Relaxed structures: amorphous SiO2/HfO2 with an oxide layer of 75% W and 25% Mg

Each slab has the added oxide between SiO2 below and HfO2 above. Learned potentials melted, quenched and relaxed it. DFT then relaxed only its middle, for up to 12 steps.

A slab (Hf24Mg2O116Si24W6), relaxed in r2SCAN:
172
Lattice="10.5 0 0 0 10.5 0 0 0 30" pbc="T T F"
O 0.84 8.941 5.16
O 9.098 7.178 5.403
O 3.725 9.862 5.423
O 5.346 7.885 5.479
O 6.382 10.398 5.614
O 1.665 0.791 5.727
O 8.989 4.465 5.665
O 8.192 1.866 5.82
O 2.261 3.598 5.891
O 4.191 5.452 5.856
O 6.791 5.821 5.88
Si 9.937 8.491 5.939
Si 2.143 9.735 5.864
Si 5.168 9.394 6.047
O 8.937 9.77 6.029
Si 8.383 5.905 6.149
Si 7.77 0.373 6.328
Si 5.375 6.476 6.278
Si 1.586 2.216 6.489
Si 9.028 3.075 6.517
O 0.037 2.566 6.695
Si 2.922 4.879 6.683
O 1.899 6.135 6.922
O 2.336 8.826 7.226
O 10.449 7.977 7.394
Si 1.474 7.513 7.702
O 5.347 9.317 7.676
O 8.534 5.994 7.774
O 7.542 0.557 7.923
O 2.355 1.893 7.876
O 5.153 6.781 7.875
O 8.458 3.424 8.015
O 3.437 4.273 8.114
Si 5.214 8.133 8.79
Si 2.932 2.97 8.929
Si 8.52 4.809 8.885
Si 8.185 0.799 9.341
O 1.624 7.42 9.315
O 9.817 0.808 9.361
O 3.89 8.562 9.587
O 4.053 2.129 9.793
O 7.232 4.889 9.9
O 6.389 7.878 9.874
O 1.838 3.482 10.001
O 1.538 10.015 9.962
O 7.534 2.05 10.108
Si 2.367 8.616 10.126
O 9.518 4.974 10.199
O 7.755 10.026 10.242
Si 0.287 0.334 10.587
Si 8.197 5.024 11.333
O 0.681 1.64 11.444
Si 4.229 1.693 11.363
Si 1.615 2.957 11.517
Si 6.536 7.672 11.461
O 4.184 0.077 11.636
O 9.933 9.908 11.638
Si 7.214 2.227 11.686
O 2.568 8.444 11.719
Si 8.319 10.015 11.755
O 5.623 2.241 11.942
O 7.149 6.267 11.954
O 7.882 3.609 12.146
O 3.026 2.45 12.153
O 5.141 8.043 12.16
O 7.671 8.613 12.286
Si 3.911 9.127 12.35
O 1.025 4.148 12.4
O 7.821 0.892 12.452
O 9.288 5.592 12.692
Si 0.145 5.033 13.409
Mg 8.357 7.174 13.666
O 3.762 9.182 13.924
O 0.775 6.402 14.074
O 9.31 8.814 14.535
O 9.595 1.096 14.665
O 0.039 4.219 14.828
O 7.307 6.151 15.138
O 6.364 9.027 15.137
O 4.568 5.837 15.315
Hf 4.523 7.973 15.303
W 9.769 10.152 15.629
O 1.024 9.729 15.844
Mg 9.982 2.689 15.97
O 3.919 2.838 16
Hf 0.76 5.924 15.99
O 2.636 7.531 16.002
O 8.287 3.649 16.058
O 2.361 4.867 16.439
W 4.132 4.609 16.544
O 3.775 9.625 16.453
W 7.715 5.197 16.581
O 9.312 6.011 16.832
O 5.905 0.538 16.927
O 5.995 4.199 16.924
O 8.447 9.543 16.854
W 6.597 9.366 16.954
Hf 4.027 1.186 17.118
O 5.573 7.84 17.127
O 10.162 1.072 17.187
W 2.141 8.923 17.229
O 0.743 7.464 17.35
O 0.23 4.008 17.541
O 2.334 0.354 17.872
O 4.205 5.102 18.341
O 7.313 5.433 18.591
O 4.484 2.229 18.71
O 2.995 8.298 18.707
O 0.697 9.305 18.743
O 7.198 2.378 18.844
O 6.779 9.273 18.817
Hf 0.507 0.788 19.013
O 1.89 2.553 18.971
Hf 5.89 3.803 19.084
O 1.79 5.624 19.059
W 0.708 4.016 19.257
Hf 0.495 7.323 19.363
O 10.005 2.722 19.881
O 9.981 5.378 19.931
O 9.164 7.733 19.944
O 9.25 0.263 19.988
Hf 8.077 5.934 20.426
Hf 7.874 9.273 20.43
O 4.215 0.236 20.498
Hf 3.281 1.977 20.497
Hf 8.158 1.991 20.456
Hf 3.305 5.568 20.497
O 4.429 3.899 20.639
Hf 3.397 8.943 20.615
O 4.327 7.243 20.757
O 1.661 0.649 20.855
O 7.158 4.039 20.856
O 6.938 0.499 21.047
O 1.776 4.034 20.99
O 6.954 7.469 21.02
O 1.68 7.594 20.959
O 2.896 2.228 22.614
O 8.144 2.239 22.605
O 2.897 5.734 22.612
O 8.147 5.725 22.605
O 2.894 9.23 22.613
O 8.142 9.227 22.605
O 0.37 2.233 22.8
O 5.618 2.232 22.8
O 0.373 5.733 22.805
O 5.621 5.731 22.798
O 0.368 9.232 22.799
O 5.616 9.232 22.801
Hf 1.487 0.482 23.096
Hf 6.733 0.482 23.088
Hf 1.49 3.982 23.096
Hf 6.741 3.982 23.091
Hf 1.489 7.483 23.098
Hf 6.736 7.482 23.088
Hf 4.155 2.23 24.196
Hf 9.402 2.231 24.189
Hf 4.158 5.73 24.194
Hf 9.402 5.729 24.192
Hf 4.152 9.23 24.197
Hf 9.4 9.23 24.189
O 0.051 0.481 24.618
O 2.861 0.48 24.567
O 5.304 0.482 24.62
O 8.111 0.483 24.554
O 0.055 3.98 24.62
O 2.866 3.983 24.566
O 5.308 3.981 24.618
O 8.113 3.984 24.567
O 0.052 7.483 24.621
O 2.864 7.483 24.569
O 5.306 7.48 24.617
O 8.112 7.479 24.557

A slab (Hf24Mg2O116Si24W6), relaxed in r2SCAN:
172
Lattice="10.5 0 0 0 10.5 0 0 0 30" pbc="T T F"
O 9.739 0.756 5.225
O 1.187 9.284 5.354
O 8.251 6.157 5.636
O 9.006 8.667 5.552
O 8.738 3.546 5.651
Si 10.173 9.781 5.811
O 2.245 6.961 6.011
O 3.973 8.956 5.954
O 6.047 0.08 6.069
Si 9.345 2.083 6.135
O 5.645 2.652 6.161
O 3.972 4.904 6.16
O 6.487 8.022 6.223
Si 2.411 8.58 6.226
Si 8.047 7.609 6.349
Si 8.325 4.835 6.573
Si 5.438 9.182 6.629
O 3.032 2.526 6.679
O 0.265 2.458 6.801
Si 4.377 3.445 6.793
Si 6.451 1.424 6.873
Si 2.793 5.747 6.94
O 8.058 1.578 6.995
Si 1.647 2.975 7.434
O 1.712 4.614 7.411
O 6.914 4.845 7.42
O 10.213 9.863 7.432
O 9.506 5.06 7.686
O 2.159 9.079 7.762
O 8.411 7.379 7.958
O 3.34 6.514 8.252
O 5.422 9.258 8.272
O 5.941 1.275 8.406
O 4.755 3.789 8.353
O 0.404 7.352 8.355
Si 0.667 8.96 8.376
Si 9.608 6.411 8.584
Si 6.05 4.673 8.801
O 1.731 2.239 8.863
O 5.764 6.234 9.181
Si 5.788 10.422 9.307
Si 4.242 6.62 9.57
O 0.66 9.503 9.879
O 7.192 9.957 9.971
O 6.583 3.918 10.096
O 9.394 5.931 10.123
Si 1.573 2.686 10.439
O 0.455 3.854 10.366
O 3.817 5.357 10.448
O 4.029 7.949 10.435
O 4.694 10.452 10.513
O 9.339 0.545 10.95
Si 9.777 4.673 11.094
Si 0.331 10.474 11.115
Si 7.807 0.227 11.247
O 1.251 1.298 11.182
O 6.962 1.599 11.351
Si 7.123 3.189 11.411
O 2.694 3.359 11.441
O 8.666 3.568 11.414
Si 4.259 9.183 11.45
Si 3.15 4.895 11.795
O 2.002 5.983 12.16
O 2.967 9.569 12.317
O 5.408 8.747 12.538
O 0.462 9.66 12.502
O 10.096 5.191 12.579
O 7.653 9.902 12.615
O 6.421 3.634 12.793
O 4.236 4.997 12.998
Si 0.909 5.724 13.342
Si 5.21 3.979 13.789
W 6.65 8.964 13.949
W 1.832 9.836 13.867
O 7.952 7.532 14.015
O 2.157 1.051 14.135
O 0.449 7.033 14.137
O 1.624 4.543 14.209
O 4.277 2.798 14.371
O 2.901 8.843 14.899
O 5.827 10.369 14.865
Hf 2.348 2.922 15.049
O 5.684 7.744 15.01
O 0.386 9.679 15.001
O 5.854 4.667 15.149
Hf 9.606 8.152 15.142
O 8.114 9.712 15.149
Mg 7.039 6.332 15.549
O 0.225 2.864 15.623
O 7.926 2.271 15.838
O 8.724 5.028 15.856
Mg 3.985 7.595 15.904
W 9.213 3.41 16.335
Hf 7.061 0.46 16.359
O 3.179 3.834 16.557
O 8.228 7.604 16.702
O 0.306 7.524 16.754
O 2.229 1.379 16.862
Hf 5.051 3.87 16.902
O 5.552 1.922 17.23
O 5.62 6.216 17.226
O 2.784 6.82 17.279
O 8.841 10.447 17.583
O 6.421 9.854 17.976
O 9.44 3.21 18.114
W 1.232 6.906 18.123
Hf 8.2 8.607 18.296
W 2.219 0.898 18.517
O 6.908 4.45 18.614
O 0.712 5.265 18.569
O 3.592 10.09 18.574
O 0.737 10.263 18.645
O 4.336 4.644 18.68
W 5.859 6.052 19.03
Hf 5.568 0.975 19.125
Hf 9.493 1.162 19.113
O 7.493 1.644 19.149
O 9.957 7.842 19.135
O 3.548 1.991 19.331
O 0.988 2.155 19.313
O 7.2 7.185 19.383
O 1.964 7.825 19.636
O 4.583 7.217 19.689
Hf 0.231 3.957 20.239
Hf 7.49 3.436 20.321
Hf 3.81 8.937 20.314
Hf 3.968 3.707 20.36
Hf 0.428 9.062 20.362
O 5.646 2.493 20.537
O 9.3 2.49 20.644
O 9.306 10.232 20.558
O 9.076 4.96 20.742
O 5.361 10.143 20.661
O 2.13 4.572 20.793
O 5.68 5.038 20.776
O 2.164 10.16 20.808
O 0.357 3.736 22.427
O 3.882 3.737 22.429
O 7.37 3.734 22.432
O 0.372 8.987 22.425
O 3.892 8.989 22.422
O 7.382 8.986 22.427
O 0.373 1.014 22.618
O 3.877 1.016 22.616
O 7.376 1.016 22.625
O 0.374 6.262 22.625
O 3.88 6.263 22.625
O 7.376 6.265 22.631
Hf 9.122 5.15 22.915
Hf 2.125 5.156 22.909
Hf 5.628 5.151 22.918
Hf 2.126 10.405 22.902
Hf 5.628 10.401 22.906
Hf 9.124 10.4 22.908
Hf 0.369 2.488 24.01
Hf 3.874 2.486 24.01
Hf 7.372 2.487 24.017
Hf 0.378 7.739 24.011
Hf 3.883 7.742 24.01
Hf 7.38 7.741 24.017
O 2.123 1.347 24.428
O 5.62 1.341 24.433
O 9.125 1.341 24.435
O 2.116 3.786 24.377
O 5.622 3.784 24.395
O 9.116 3.784 24.393
O 2.129 6.6 24.434
O 5.627 6.596 24.442
O 9.131 6.594 24.439
O 2.133 9.039 24.374
O 5.633 9.038 24.385
O 9.129 9.037 24.388

A slab (Hf24Mg2O116Si24W6), relaxed in r2SCAN:
172
Lattice="10.5 0 0 0 10.5 0 0 0 30" pbc="T T F"
O 8.508 2.124 5.417
O 8 7.351 5.427
O 0.157 7.94 5.384
O 2.84 7.321 5.467
O 0.565 1.267 5.571
O 5.411 6.386 5.632
O 2.162 9.77 5.581
O 5.884 2.443 5.656
O 3.276 1.653 5.787
O 7.429 4.682 5.785
O 9.048 9.944 5.782
Si 9.534 1 6.05
Si 1.643 8.293 5.964
Si 9.2 8.319 6.033
Si 7.337 3.072 6.09
Si 6.974 6.236 6.103
Si 1.981 0.748 6.196
Si 3.934 6.487 6.326
Si 4.66 1.943 6.606
O 3.195 5.057 6.551
O 4.979 0.571 7.422
O 9.196 7.953 7.636
O 1.437 8.235 7.561
O 9.583 1.3 7.653
O 7.467 2.858 7.698
O 4.41 3.12 7.695
O 7.012 6.582 7.704
O 1.915 0.639 7.842
Si 3.121 4.091 7.839
O 4.149 7.168 7.768
O 1.792 3.168 7.971
O 7.395 0.229 8.268
Si 8.22 1.629 8.456
Si 5.835 0.018 8.675
Si 8.152 7.243 8.665
Si 1.863 1.843 8.933
O 5.575 8.985 9.021
O 3.185 4.946 9.173
Si 4.456 7.841 9.185
Si 1.623 8.328 9.16
O 9.066 6.019 9.285
O 3.147 8.703 9.587
O 5.59 1.174 9.82
O 1.43 6.827 9.756
O 3.131 1.905 9.949
O 7.786 8.119 9.944
O 8.475 1.694 10.014
O 0.606 1.901 9.976
O 0.683 9.312 10.084
O 4.844 6.618 10.217
Si 4.02 5.226 10.502
Si 4.587 2.158 10.624
O 9.402 3.863 10.677
Si 9.749 2.308 10.781
O 4.806 3.816 10.782
Si 9.249 5.427 10.779
Si 1.492 6.501 11.345
O 7.961 6.057 11.58
O 2.867 5.608 11.666
O 0.077 5.814 11.651
Si 0.517 9.165 11.719
W 7.802 7.947 11.853
O 9.413 8.826 11.988
O 6.37 8.856 11.974
O 4.805 1.619 12.138
O 1.467 7.911 12.161
O 9.631 1.824 12.295
O 0.793 10.439 12.624
O 5.265 6.262 13.44
Si 10.409 1.035 13.489
O 3.32 10.366 13.617
O 3.409 3.065 13.721
O 7.726 7.491 13.735
Mg 3.725 5.182 13.838
W 4.214 1.282 13.87
O 0.886 2.145 14.127
O 1.839 4.657 14.326
Si 6.197 7.117 14.376
O 9.399 0.362 14.546
Si 2.053 3.031 14.822
O 5.622 0.878 14.889
O 5.594 8.437 15.042
O 10.021 5.775 15.414
O 3.041 1.721 15.524
O 6.894 6.193 15.626
O 2.262 6.795 15.559
Mg 8.799 7.248 15.558
O 4.593 4.789 15.697
O 1.056 10.428 15.756
W 1.174 5.513 15.961
O 7.863 8.782 16.349
Hf 6.119 9.862 16.331
O 1.475 3.586 16.351
O 10.35 8.276 16.533
Hf 9.403 10.186 16.473
O 3.988 9.975 16.655
W 2.415 0.27 16.796
O 7.613 0.76 16.773
O 7.058 3.618 16.774
W 5.953 5 16.782
O 1.129 5.811 17.857
O 9.761 1.199 18.006
O 2.336 1.722 17.954
O 1.658 9.717 18.143
Hf 7.797 2.17 18.217
O 6.202 6.332 18.151
O 5.012 4.251 18.274
O 6.067 9.284 18.331
O 9.313 3.677 18.403
Hf 0.318 7.834 18.4
O 5.759 1.623 18.553
O 9.178 6.608 18.586
O 9.184 9.209 18.593
Hf 0.586 2.681 18.817
Hf 7.527 7.827 18.913
Hf 4.019 2.57 18.964
O 2.329 4.027 19.102
O 2.32 7.525 19.053
W 2.197 5.799 19.732
O 3.823 0.804 19.95
O 7.771 0.981 19.898
Hf 9.124 5.013 19.998
Hf 5.791 10.422 19.986
Hf 9.546 0.005 20.091
O 0.783 1.028 20.065
Hf 5.773 5.129 20.081
Hf 2.428 9.805 20.097
O 7.409 3.788 20.22
O 3.887 6.013 20.331
O 0.57 6.16 20.415
O 7.42 6.34 20.36
O 0.496 8.925 20.443
O 0.153 3.593 20.508
O 4.169 8.948 20.526
O 7.398 9 20.528
O 4.447 3.473 20.592
O 2.276 4.855 22.147
O 5.773 4.862 22.145
O 9.275 4.856 22.142
O 2.277 10.104 22.146
O 5.774 10.111 22.143
O 9.271 10.107 22.143
O 2.274 2.326 22.339
O 5.774 2.334 22.337
O 9.275 2.329 22.339
O 2.274 7.576 22.34
O 5.774 7.584 22.344
O 9.274 7.579 22.334
Hf 0.525 3.443 22.628
Hf 4.023 3.447 22.628
Hf 7.525 3.447 22.626
Hf 0.525 8.693 22.626
Hf 4.023 8.696 22.63
Hf 7.525 8.698 22.627
Hf 2.274 0.857 23.73
Hf 5.774 0.861 23.727
Hf 9.273 0.858 23.729
Hf 2.273 6.107 23.732
Hf 5.773 6.11 23.732
Hf 9.274 6.109 23.726
O 0.524 4.813 24.1
O 4.025 4.814 24.103
O 7.524 4.815 24.1
O 0.522 10.063 24.097
O 4.025 10.065 24.104
O 7.524 10.065 24.102
O 0.524 2.005 24.158
O 4.023 2.006 24.154
O 7.523 2.008 24.152
O 0.521 7.255 24.155
O 4.022 7.256 24.159
O 7.527 7.258 24.154

A slab (Hf24Mg2O116Si24W6), relaxed in r2SCAN:
172
Lattice="10.5 0 0 0 10.5 0 0 0 30" pbc="T T F"
O 2.934 7.616 5.017
O 2.021 5.082 5.171
O 2.283 10.496 5.385
O 10.009 3.853 5.536
O 4.697 5.555 5.575
Si 3.159 6.142 5.701
O 1.854 2.555 5.791
O 7.084 4.106 5.792
Si 2.674 8.983 5.899
Si 1.091 3.98 5.969
O 6.705 0.15 6.15
O 9.384 10.019 6.346
Si 2.622 1.268 6.369
O 4.266 1.364 6.357
Si 8.585 3.684 6.382
Si 6.032 5.204 6.465
O 4.204 9.258 6.476
O 8.49 2.088 6.726
O 6.965 6.523 6.719
O 1.292 8.655 6.731
Si 5.177 0.056 6.756
Si 8.154 0.487 6.877
O 9.471 7.399 6.949
Si 10.236 8.835 7.142
O 2.877 6.383 7.288
O 1.141 4.42 7.535
O 8.774 4.814 7.563
Si 8.352 6.4 7.581
O 2.164 1.002 7.929
O 5.543 4.683 7.939
O 5.476 10.496 8.319
Si 2.068 5.465 8.352
O 8.065 0.122 8.455
O 10.206 9.215 8.722
O 3.204 4.611 9.118
O 8.071 6.919 9.061
Si 4.789 4.743 9.335
O 1.159 6.201 9.469
Si 2.267 1.071 9.555
Si 9.106 10.099 9.581
Si 5.073 10.285 9.853
O 1.912 2.577 10.01
O 5.038 6.186 9.964
O 3.735 0.658 10.068
O 4.885 8.71 10.148
O 5.319 3.549 10.289
O 1.318 0.116 10.509
O 9.267 0.994 10.469
Si 8.399 7.371 10.57
O 8.696 8.973 10.665
O 6.163 0.288 10.916
Si 5.411 7.401 10.914
Si 0.666 6.032 11.029
O 9.57 6.398 11.114
O 6.977 7.285 11.321
Si 1.965 3.204 11.511
O 0.951 4.487 11.525
Si 4.982 3.506 11.888
O 1.441 7.109 11.925
Si 9.112 1.31 12.049
O 3.388 3.755 12.011
Si 1.28 0.301 12.144
O 1.715 1.855 12.445
O 4.692 7.238 12.36
Si 6.163 0.691 12.502
O 5.424 2.131 12.571
O 9.434 2.819 12.591
O 5.749 4.74 12.574
O 10.226 0.323 12.754
O 7.766 0.882 12.781
O 1.913 9.538 12.891
Si 1.333 8.001 13.3
O 5.625 10.164 13.565
W 5.536 6.263 13.726
O 10.318 8.15 13.804
O 7.228 6.346 13.998
W 9.292 3.539 14.359
O 9.518 5.263 14.416
O 2.278 7.334 14.392
Mg 9.542 9.817 14.413
O 4.396 5.242 14.745
O 5.215 7.714 14.936
O 7.903 8.96 14.867
O 7.742 3.048 14.996
Mg 8.925 7.155 15.02
O 3.334 2.786 15.543
O 10.446 2.889 15.519
Hf 6.175 9.576 15.474
O 3.342 9.481 15.874
O 5.314 0.989 15.973
Hf 3.417 7.426 15.993
O 10.276 10.441 16.166
W 3.947 4.198 16.395
Hf 3.387 0.777 16.526
O 2.589 5.489 16.648
O 7.703 6.747 16.624
O 10.319 7.725 16.636
O 5.656 3.671 16.709
O 7.411 0.093 16.936
O 1.598 1.667 16.978
Hf 6.835 2.027 16.998
O 4.907 6.114 17.053
O 8.765 2.546 17.416
O 5.751 8.703 17.468
W 10.436 9.236 17.5
W 0.061 2.291 17.678
W 6.452 6.813 17.829
O 3.05 7.683 17.916
O 3.47 3.743 18.195
O 3.66 0.5 18.465
O 1.414 9.445 18.46
O 9.034 9.425 18.653
O 6.148 1.52 18.781
O 0.539 3.608 18.777
O 10.384 1.024 18.909
O 6.821 5.424 18.861
Hf 2.991 5.791 18.93
Hf 6.931 9.898 18.861
O 1.179 6.484 19.114
O 7.1 7.827 19.383
Hf 3.59 8.963 19.352
O 4.612 6.919 19.621
Hf 4.22 2.252 19.656
O 5.328 9.718 20.155
O 5.092 3.916 20.259
Hf 9.825 10.356 20.609
Hf 6.326 6.335 20.73
O 2.42 2.25 20.773
O 10.302 8.507 20.801
O 7.834 10.381 20.756
Hf 0.738 3.423 20.918
O 2.402 5.191 20.914
Hf 0.743 6.803 20.979
O 2.833 8.449 21.058
O 4.742 1.55 21.417
O 9.993 1.861 21.36
O 7.456 4.761 21.359
O 10.152 5.145 21.356
Hf 5.877 3.678 22.091
Hf 5.899 10.476 22.058
O 4.998 5.751 22.169
O 7.441 7.099 22.341
O 6.908 2.046 22.45
O 5.391 8.476 22.665
O 1.864 10.285 22.664
O 1.499 3.64 22.789
O 1.718 6.9 22.804
O 9.875 10.26 22.787
Hf 3.076 1.648 22.926
Hf 8.714 5.328 23.043
O 9.761 7.118 23.041
Hf 8.681 1.506 23.078
O 4.124 3.467 23.078
Hf 3.018 5.261 23.103
Hf 3.307 8.685 23.112
O 9.37 3.424 23.283
O 4.303 0.109 23.35
Hf 8.377 8.628 23.449
O 7.374 10.421 23.447
O 6.805 4.841 23.823
Hf 5.932 6.705 23.902
O 3.937 6.851 24.164
Hf 0.683 10.358 24.377
Hf 0.507 3.473 24.483
Hf 0.621 7.011 24.502
O 1.895 1.69 24.589
O 1.976 8.736 24.742
O 9.891 1.508 24.77
O 1.887 5.115 24.812
O 9.911 5.299 24.823
O 7.207 7.831 24.854
O 9.949 8.768 24.927

A slab (Hf24Mg2O116Si24W6), relaxed in r2SCAN:
172
Lattice="10.5 0 0 0 10.5 0 0 0 30" pbc="T T F"
O 0.076 7.246 5.109
O 2.615 6.814 5.285
O 7.717 6.801 5.638
O 3.907 4.44 5.69
O 5.443 2.107 5.776
O 6.523 4.466 5.827
O 1.752 9.341 5.751
O 3.986 0.092 5.935
O 5.176 6.732 5.927
Si 1.427 7.761 5.861
Si 9.23 7.217 6.038
Si 3.738 6.014 6.118
O 6.92 10.473 6.121
O 9.103 8.836 6.224
Si 5.208 3.607 6.253
Si 6.545 5.991 6.394
Si 5.449 0.635 6.455
Si 2.524 10.424 6.683
O 1.488 1.186 6.909
Si 8.323 10.082 6.892
O 9.348 0.839 7.094
O 10.342 3.313 7.123
O 9.539 5.99 7.082
O 1.266 7.563 7.477
Si 0.108 1.765 7.603
O 3.376 6.123 7.703
O 5.057 3.62 7.869
Si 10.142 4.735 7.903
O 6.45 5.825 8.045
O 5.37 0.556 8.075
O 2.964 9.984 8.201
O 7.96 9.428 8.318
O 1.083 5.178 8.514
Si 2.001 6.512 8.474
Si 5.653 4.68 8.932
Si 4.172 0.146 9.08
O 9.136 4.422 9.13
O 0.148 1.743 9.21
O 3.594 1.513 9.751
O 2.357 7.19 9.895
Si 8.215 9.438 9.912
O 6.679 4.021 9.986
O 4.456 5.137 9.962
O 7.993 0.492 10.242
O 4.76 9.759 10.287
O 9.712 8.873 10.354
Si 9.609 4.727 10.648
O 10.005 6.283 10.625
Si 0.261 2.233 10.749
O 0.428 3.838 10.905
O 7.241 8.675 10.974
Si 3.055 1.794 11.252
O 1.496 1.472 11.376
Si 6.892 4.705 11.448
O 6.935 6.318 11.403
Si 10.138 7.686 11.383
Si 4.117 4.706 11.508
Si 2.579 7.302 11.507
O 3.324 3.319 11.637
Si 8.149 1.089 11.719
O 9.493 1.914 11.657
O 8.454 4.346 11.735
Si 4.41 9.811 11.881
O 3.159 5.896 12.07
O 1.099 7.734 12.057
O 3.569 8.448 12.077
O 3.652 0.681 12.241
Si 7.401 7.622 12.208
O 6.799 1.79 12.273
O 5.532 4.456 12.307
O 9.033 7.571 12.609
O 5.626 9.959 12.937
O 8.292 10.486 12.938
O 6.71 7.74 13.651
W 6.751 0.636 13.92
O 0.036 3.198 13.984
O 8.515 5.089 14.345
O 7.914 2.061 14.646
Mg 9.592 6.869 14.55
O 5.361 1.561 14.816
W 9.095 3.492 14.838
O 0.242 8.571 14.793
O 6.974 9.845 15.157
W 6.643 7.848 15.619
O 0.284 5.816 15.687
O 5.531 6.495 15.739
O 0.315 0.899 15.979
O 8.232 7.262 15.951
W 0.452 9.608 16.21
O 2.798 6.744 16.538
W 5.008 1.899 16.636
O 9.505 3.479 16.604
O 3.32 1.689 16.777
W 1.483 5.68 16.972
O 2.154 4.063 17.122
O 1.919 9.269 17.129
O 5.657 3.494 17.2
O 9.542 9.257 17.229
O 6.028 8.463 17.264
Mg 4.5 6.946 17.46
O 5.824 0.647 17.557
Hf 10.334 1.987 17.713
O 8.815 1.378 18.669
O 1.015 5.845 18.75
O 4.105 5.544 18.949
O 7.245 5.457 18.923
O 3.917 8.169 18.933
O 0.706 0.436 18.991
O 0.644 3.088 19.113
O 3.921 0.191 19.167
O 4 2.963 19.227
Hf 5.747 4.214 19.21
Hf 5.613 9.512 19.169
O 0.583 8.344 19.273
Hf 9.442 9.576 19.309
Hf 2.295 9.395 19.448
Hf 2.374 4.064 19.492
O 7.498 9.982 19.455
O 6.216 2.596 20.288
O 9.008 7.842 20.303
O 5.933 7.809 20.39
Hf 7.753 1.369 20.59
Hf 7.602 6.455 20.592
Hf 0.471 6.799 20.616
Hf 4.092 6.823 20.615
Hf 4.055 1.494 20.665
Hf 0.492 1.69 20.76
O 2.365 7.908 20.904
O 9.248 2.571 21.039
O 2.294 2.694 20.998
O 2.294 5.392 21.021
O 9.529 0.042 21.092
O 2.308 0.147 21.105
O 5.685 0.153 21.062
O 5.706 5.291 21.076
O 9.411 5.502 21.1
O 0.582 6.513 22.739
O 4.065 6.513 22.741
O 7.576 6.507 22.737
O 0.579 1.265 22.759
O 4.07 1.265 22.758
O 7.576 1.261 22.756
O 7.577 3.978 22.942
O 0.58 9.237 22.941
O 4.076 9.238 22.941
O 7.577 9.233 22.935
O 0.577 3.983 22.951
O 4.077 3.984 22.951
Hf 2.327 5.101 23.23
Hf 5.828 5.095 23.225
Hf 9.327 5.094 23.225
Hf 2.327 10.356 23.239
Hf 5.828 10.351 23.234
Hf 9.329 10.35 23.234
Hf 0.577 2.513 24.346
Hf 4.077 2.514 24.345
Hf 7.577 2.511 24.342
Hf 0.579 7.761 24.326
Hf 4.075 7.762 24.327
Hf 7.578 7.759 24.321
O 2.326 1.218 24.721
O 5.827 1.215 24.711
O 9.327 1.213 24.714
O 2.326 6.468 24.705
O 5.825 6.466 24.692
O 9.328 6.463 24.693
O 2.327 3.663 24.764
O 5.83 3.66 24.764
O 9.324 3.659 24.763
O 2.328 8.91 24.758
O 5.829 8.906 24.753
O 9.326 8.904 24.751
